Relaxed structures from a DFT study of the step Hf-O-H* + ZrCl4 → Hf-O-ZrCl3* + HCl (earlier: HfCl4 binds at O-H and loses Cl as HCl, then H2O replaces the grafted group's Cl with OH, releasing HCl (three times)) on α-cristobalite SiO2(101) with 4.9 single silanols per nm²

They can include metastable forms, forms that only their symmetry keeps from distorting, and reference structures, such as a clean host or a free molecule. Many lattices were held, and may come from another functional. Learned potentials proposed many of the starting structures, and made any amorphous part.

A slab (3 Cl, 17 H, 1 Hf, 67 O, 32 Si and 1 Zr atoms), relaxed in r2SCAN+rVV10 with the first 40 atoms held:
121
Lattice="12.8567 0 0 -2.0524 12.6918 0 0 0 23" pbc="T T F"
H 7.08 2.814 4.75
H 3.353 5.987 4.75
H -0.375 9.16 4.75
H 8.755 12.333 4.75
H 1.73 0.184 5.224
H 10.859 3.357 5.224
H 7.132 6.53 5.224
H 3.405 9.703 5.224
O 5.86 1.102 6.082
Si 6.589 2.542 6.105
O 2.133 4.275 6.082
Si 2.862 5.715 6.105
O 11.262 7.448 6.082
Si -0.866 8.888 6.105
O 7.535 10.621 6.082
Si 8.264 12.061 6.105
O 9.266 0.518 6.524
O 5.539 3.691 6.524
O 1.812 6.864 6.524
O 10.942 10.037 6.524
Si 2.254 0.294 6.593
O 0 2.816 6.648
Si 11.383 3.467 6.593
O 9.129 5.989 6.648
Si 7.656 6.64 6.593
O 5.402 9.162 6.648
Si 3.929 9.813 6.593
O 1.675 12.335 6.648
O 2.383 1.84 7.04
O 11.512 5.013 7.04
O 7.785 8.186 7.04
O 4.058 11.358 7.04
Si 5.232 0.017 7.095
Si 1.505 3.19 7.095
Si 10.634 6.363 7.095
Si 6.907 9.536 7.095
O 7.806 2.577 7.164
O 4.078 5.75 7.164
O 0.351 8.923 7.164
O 9.48 12.096 7.164
Si 9.105 1.718 7.604
O 10.409 2.671 7.619
Si 5.379 4.894 7.607
O 6.683 5.847 7.616
Si 1.647 8.065 7.592
O 2.954 9.019 7.618
Si 10.779 11.237 7.599
O -0.774 12.193 7.616
O 5.269 0.666 8.577
O 1.504 3.812 8.589
O 10.655 7.003 8.575
O 6.974 10.17 8.577
O 8.9 1.133 9.101
O 5.189 4.348 9.116
O 1.419 7.461 9.068
O 10.579 10.637 9.082
O 1.766 11.661 9.921
Si 4.594 0.388 10.012
O 9.314 5.276 10.018
Si 10.049 6.723 10.042
O 5.589 8.431 9.963
Si 6.358 9.851 10.026
O 0.113 2.138 10.056
Si 0.892 3.558 10.064
O 3.606 1.581 10.426
O 8.996 7.891 10.419
O 5.291 11.027 10.372
O -0.122 4.752 10.459
Si 9.433 1.298 10.624
Si 5.708 4.515 10.645
Si 1.984 7.659 10.567
Si -1.748 10.829 10.6
O 3.452 7.007 10.695
O 10.894 0.651 10.806
O 7.188 3.898 10.811
O -0.276 10.18 10.771
O 2.14 9.231 10.925
Si 1.26 10.582 11.024
O -1.606 12.39 10.976
O 5.772 0.335 11.141
Si 12.429 1.051 11.137
O 9.537 2.847 11.05
Si 8.729 4.246 11.129
O 5.809 6.063 11.109
O 11.238 6.773 11.13
Si 4.96 7.436 11.078
O 2.083 3.567 11.155
O 7.496 9.884 11.167
Si 5.066 12.203 11.436
O 8.384 0.486 11.581
Si 3.401 2.731 11.564
O 4.699 3.694 11.601
Si -0.302 5.931 11.557
O 0.976 6.926 11.584
Si 8.835 9.04 11.558
O 10.084 10.064 11.579
O 5.069 8.283 12.465
O 1.539 11.24 12.476
O 12.507 1.628 12.644
O 8.864 4.912 12.607
O 4.697 11.434 12.891
H 0.502 1.921 12.987
O 3.083 2.095 13.013
H 9.748 4.924 12.996
O -0.541 5.269 13.016
O 8.716 8.406 13.038
H 5.073 10.536 12.987
H 8.338 7.525 13.119
H 4.632 7.925 13.254
H 3.776 1.656 13.537
H -0.291 5.819 13.771
Hf 2.724 11.379 13.993
O 4.923 0.559 14.549
Cl 3.244 6.554 14.6
O 3.561 9.696 14.583
Cl 0.012 7.92 14.944
H 5.361 1.121 15.19
O 1.376 10.592 15.348
H 0.42 10.705 15.361
Zr 2.283 8.567 15.522
Cl 2.733 8.526 17.825

A slab (3 Cl, 17 H, 1 Hf, 67 O, 32 Si and 1 Zr atoms), relaxed in rev-vdW-DF2 with the first 40 atoms held:
121
Lattice="12.8567 0 0 -2.0524 12.6918 0 0 0 23" pbc="T T F"
H 7.08 2.814 4.75
H 3.353 5.987 4.75
H -0.375 9.16 4.75
H 8.755 12.333 4.75
H 1.73 0.184 5.224
H 10.859 3.357 5.224
H 7.132 6.53 5.224
H 3.405 9.703 5.224
O 5.86 1.102 6.082
Si 6.589 2.542 6.105
O 2.133 4.275 6.082
Si 2.862 5.715 6.105
O 11.262 7.448 6.082
Si -0.866 8.888 6.105
O 7.535 10.621 6.082
Si 8.264 12.061 6.105
O 9.266 0.518 6.524
O 5.539 3.691 6.524
O 1.812 6.864 6.524
O 10.942 10.037 6.524
Si 2.254 0.294 6.593
O 0 2.816 6.648
Si 11.383 3.467 6.593
O 9.129 5.989 6.648
Si 7.656 6.64 6.593
O 5.402 9.162 6.648
Si 3.929 9.813 6.593
O 1.675 12.335 6.648
O 2.383 1.84 7.04
O 11.512 5.013 7.04
O 7.785 8.186 7.04
O 4.058 11.358 7.04
Si 5.232 0.017 7.095
Si 1.505 3.19 7.095
Si 10.634 6.363 7.095
Si 6.907 9.536 7.095
O 7.806 2.577 7.164
O 4.078 5.75 7.164
O 0.351 8.923 7.164
O 9.48 12.096 7.164
Si 9.107 1.713 7.626
Si 5.38 4.89 7.629
O 6.692 5.849 7.648
Si 1.648 8.059 7.613
O 2.962 9.019 7.65
Si 10.78 11.232 7.62
O -0.764 12.193 7.647
O 10.419 2.673 7.651
O 5.266 0.676 8.59
O 1.503 3.826 8.599
O 10.659 7.019 8.583
O 6.978 10.179 8.59
O 8.894 1.119 9.133
O 5.18 4.329 9.146
O 1.402 7.44 9.095
O 10.563 10.618 9.109
O 1.762 11.651 9.945
Si 4.58 0.396 10.034
O 9.311 5.269 10.027
O 5.578 8.429 9.986
Si 6.347 9.862 10.046
O 0.118 2.124 10.075
Si 0.879 3.567 10.081
Si 10.038 6.734 10.054
O 3.569 1.59 10.442
O 8.958 7.898 10.424
O 5.261 11.043 10.378
O -0.165 4.755 10.472
Si 1.99 7.632 10.6
Si -1.742 10.804 10.634
Si 9.447 1.283 10.664
Si 5.718 4.496 10.683
O 3.46 6.948 10.716
O 10.91 0.607 10.844
O 7.201 3.853 10.848
O -0.269 10.119 10.793
O 2.181 9.212 10.959
O -1.559 12.373 11.013
O 9.586 2.841 11.095
O 5.852 6.054 11.149
Si 4.966 7.421 11.116
Si 1.269 10.558 11.059
O 5.757 0.369 11.184
Si 12.451 1.032 11.178
O 2.072 3.612 11.189
Si 8.747 4.237 11.165
O 11.223 6.811 11.164
O 7.478 9.914 11.212
Si 5.049 12.209 11.475
O 8.386 0.484 11.641
Si 3.378 2.739 11.604
Si -0.327 5.932 11.594
O 0.978 6.91 11.643
Si 8.813 9.034 11.598
O 10.082 10.055 11.637
O 4.703 3.686 11.663
O 5.051 8.273 12.516
O 1.532 11.219 12.525
O 8.889 4.925 12.65
O 12.534 1.615 12.697
O 4.668 11.419 12.932
H 0.553 1.861 13.049
H 9.783 4.905 13.044
H 5.054 10.512 13.025
O 3.027 2.094 13.057
O -0.6 5.255 13.057
H 8.408 7.434 13.124
O 8.672 8.37 13.076
H 4.649 7.867 13.316
H 3.722 1.651 13.598
H -0.339 5.803 13.826
Hf 2.697 11.369 14.07
O 4.869 0.565 14.619
Cl 3.311 6.562 14.721
O 3.573 9.722 14.717
Cl 0.043 7.831 15.065
H 5.306 1.12 15.282
H 0.354 10.625 15.371
O 1.324 10.551 15.397
Zr 2.298 8.556 15.637
Cl 2.722 8.529 17.948

A slab (3 Cl, 17 H, 1 Hf, 67 O, 32 Si and 1 Zr atoms), relaxed in PBEsol with the first 40 atoms held:
121
Lattice="12.8567 0 0 -2.0524 12.6918 0 0 0 23" pbc="T T F"
H 7.08 2.814 4.75
H 3.353 5.987 4.75
H -0.375 9.16 4.75
H 8.755 12.333 4.75
H 1.73 0.184 5.224
H 10.859 3.357 5.224
H 7.132 6.53 5.224
H 3.405 9.703 5.224
O 5.86 1.102 6.082
Si 6.589 2.542 6.105
O 2.133 4.275 6.082
Si 2.862 5.715 6.105
O 11.262 7.448 6.082
Si -0.866 8.888 6.105
O 7.535 10.621 6.082
Si 8.264 12.061 6.105
O 9.266 0.518 6.524
O 5.539 3.691 6.524
O 1.812 6.864 6.524
O 10.942 10.037 6.524
Si 2.254 0.294 6.593
O 0 2.816 6.648
Si 11.383 3.467 6.593
O 9.129 5.989 6.648
Si 7.656 6.64 6.593
O 5.402 9.162 6.648
Si 3.929 9.813 6.593
O 1.675 12.335 6.648
O 2.383 1.84 7.04
O 11.512 5.013 7.04
O 7.785 8.186 7.04
O 4.058 11.358 7.04
Si 5.232 0.017 7.095
Si 1.505 3.19 7.095
Si 10.634 6.363 7.095
Si 6.907 9.536 7.095
O 7.806 2.577 7.164
O 4.078 5.75 7.164
O 0.351 8.923 7.164
O 9.48 12.096 7.164
Si 9.109 1.717 7.622
O 10.417 2.674 7.638
Si 5.382 4.893 7.625
O 6.69 5.85 7.635
Si 1.649 8.062 7.605
O 2.959 9.02 7.638
Si 10.782 11.234 7.614
O -0.767 12.195 7.635
O 5.263 0.664 8.59
O 1.491 3.814 8.601
O 10.667 7.01 8.58
O 6.964 10.159 8.595
O 8.918 1.149 9.139
O 1.411 7.447 9.084
O 10.581 10.633 9.106
O 5.202 4.358 9.151
Si 4.584 0.404 10.037
O 9.298 5.28 10.016
Si 10.038 6.731 10.045
O 5.547 8.452 10.022
O 1.743 11.677 9.97
O 0.107 2.141 10.099
Si 0.883 3.57 10.09
Si 6.348 9.862 10.061
O 3.592 1.61 10.438
O 8.974 7.906 10.399
O 5.29 11.06 10.399
O -0.143 4.765 10.494
Si 1.977 7.658 10.59
Si 11.104 10.824 10.636
Si 9.439 1.323 10.677
Si 5.705 4.534 10.696
O 3.439 6.977 10.74
O -0.28 10.16 10.829
O 10.897 0.665 10.902
O 7.19 3.914 10.898
O 2.161 9.235 10.931
O -1.595 12.388 11.018
O 9.552 2.876 11.119
Si 1.262 10.579 11.075
O 5.762 0.375 11.176
Si 12.447 1.059 11.208
O 2.081 3.611 11.185
Si 8.739 4.281 11.181
O 5.813 6.084 11.177
O 11.213 6.797 11.158
Si 4.937 7.451 11.153
O 7.487 9.9 11.213
Si 5.056 12.229 11.478
O 8.376 0.519 11.64
Si 3.387 2.745 11.601
Si -0.324 5.95 11.597
O 0.959 6.949 11.631
Si 8.822 9.023 11.582
O 10.075 10.058 11.623
O 4.695 3.708 11.66
O 1.559 11.199 12.548
O 8.929 4.997 12.644
O 5.013 8.291 12.551
O 12.587 1.627 12.723
O 4.666 11.472 12.943
H 0.63 1.851 13.034
O 3.031 2.1 13.046
H 9.838 4.976 13.008
O 8.682 8.334 13.044
O -0.593 5.323 13.077
H 8.534 7.37 13.06
H 5.062 10.576 13.08
H 4.711 7.848 13.381
H 3.711 1.622 13.589
H -0.25 5.855 13.827
Hf 2.716 11.4 14.08
O 4.772 0.597 14.605
O 3.713 9.874 14.819
Cl 3.776 6.739 15.049
H 5.172 1.158 15.287
Cl 0.4 7.658 15.263
H 0.416 10.451 15.312
O 1.386 10.501 15.382
Zr 2.543 8.664 15.791
Cl 2.916 8.855 18.087
